Relaxed surfaces of Zr2CYN2 (P4/nmm)

Miller indices refer to the conventional cell with roughly a = 3.3 Å, c = 14.2 Å. A slab's termination, or an adsorbate's site, needn't be the most stable one. Unless it was free, the lattice is the bulk crystal's, which may come from another functional.

A (001) slab (2 C, 4 N, 2 Y and 4 Zr atoms), relaxed in r2SCAN:
12
Lattice="3.3403 0 0 0 3.3403 0 0 0 27.0594" pbc="T T F"
Y 0.835 0.835 7.695
N 2.505 2.505 7.796
C 0.835 0.835 10.097
Zr 2.505 2.505 10.069
Zr 0.835 0.835 12.379
N 2.505 2.505 12.364
N 0.835 0.835 14.695
Zr 2.505 2.505 14.681
Zr 0.835 0.835 16.99
C 2.505 2.505 16.962
N 0.835 0.835 19.264
Y 2.505 2.505 19.364

A (001) slab with H added as an adsorbate (8 C, 1 H, 16 N, 8 Y and 16 Zr atoms), relaxed in r2SCAN with the first 24 atoms held:
49
Lattice="6.6806 0 0 0 6.6806 0 0 0 27.0594" pbc="T T F"
Y 0.835 0.835 6.445
Y 4.175 0.835 6.445
Y 0.835 4.175 6.445
Y 4.175 4.175 6.445
N 2.505 2.505 6.546
N 5.846 2.505 6.546
N 2.505 5.846 6.546
N 5.846 5.846 6.546
C 0.835 0.835 8.847
C 4.175 0.835 8.847
Zr 2.505 2.505 8.819
Zr 5.846 2.505 8.819
C 0.835 4.175 8.847
C 4.175 4.175 8.847
Zr 2.505 5.846 8.819
Zr 5.846 5.846 8.819
Zr 0.835 0.835 11.129
Zr 4.175 0.835 11.129
N 2.505 2.505 11.114
N 5.846 2.505 11.114
Zr 0.835 4.175 11.129
Zr 4.175 4.175 11.129
N 2.505 5.846 11.114
N 5.846 5.846 11.114
N 0.835 0.829 13.426
Zr 2.511 2.505 13.441
Zr 5.839 2.505 13.441
N 0.835 4.181 13.426
Zr 2.513 5.846 13.447
Zr 5.837 5.846 13.447
N 4.175 0.835 13.45
N 4.175 4.176 13.45
C 2.503 2.505 15.713
C 5.848 2.505 15.713
C 2.524 5.846 15.703
C 5.826 5.846 15.703
Zr 0.835 0.852 15.775
Zr 4.175 0.853 15.794
Zr 0.835 4.158 15.775
Zr 4.175 4.158 15.794
N 0.835 0.77 17.895
N 0.835 4.24 17.895
N 4.175 0.851 18.024
N 4.175 4.159 18.024
Y 2.503 5.846 18.125
Y 5.848 5.846 18.125
Y 2.445 2.505 18.292
Y 5.905 2.505 18.292
H 0.835 2.505 19.972

A (001) slab with H added as an adsorbate (8 C, 1 H, 16 N, 8 Y and 16 Zr atoms), relaxed in r2SCAN with the first 24 atoms held:
49
Lattice="6.6806 0 0 0 6.6806 0 0 0 27.0594" pbc="T T F"
Y 0.835 0.835 6.445
Y 4.175 0.835 6.445
Y 0.835 4.175 6.445
Y 4.175 4.175 6.445
N 2.505 2.505 6.546
N 5.846 2.505 6.546
N 2.505 5.846 6.546
N 5.846 5.846 6.546
C 0.835 0.835 8.847
C 4.175 0.835 8.847
Zr 2.505 2.505 8.819
Zr 5.846 2.505 8.819
C 0.835 4.175 8.847
C 4.175 4.175 8.847
Zr 2.505 5.846 8.819
Zr 5.846 5.846 8.819
Zr 0.835 0.835 11.129
Zr 4.175 0.835 11.129
N 2.505 2.505 11.114
N 5.846 2.505 11.114
Zr 0.835 4.175 11.129
Zr 4.175 4.175 11.129
N 2.505 5.846 11.114
N 5.846 5.846 11.114
N 0.835 0.835 13.429
N 4.175 0.835 13.443
Zr 2.526 2.526 13.424
Zr 5.824 2.526 13.424
N 0.835 4.175 13.443
N 4.175 4.175 13.438
Zr 2.526 5.825 13.424
Zr 5.824 5.825 13.424
Zr 0.835 0.835 15.565
C 2.495 2.495 15.726
C 5.856 2.495 15.726
Zr 4.175 4.175 15.698
C 2.495 5.856 15.726
C 5.856 5.856 15.726
Zr 4.175 0.835 15.759
Zr 0.835 4.175 15.759
N 4.175 0.835 18.002
N 0.835 4.176 18.002
Y 2.528 2.529 18.123
Y 5.821 2.529 18.123
N 4.175 4.176 18.134
Y 2.528 5.822 18.123
Y 5.821 5.822 18.123
N 0.834 0.836 18.612
H 0.837 0.834 19.648
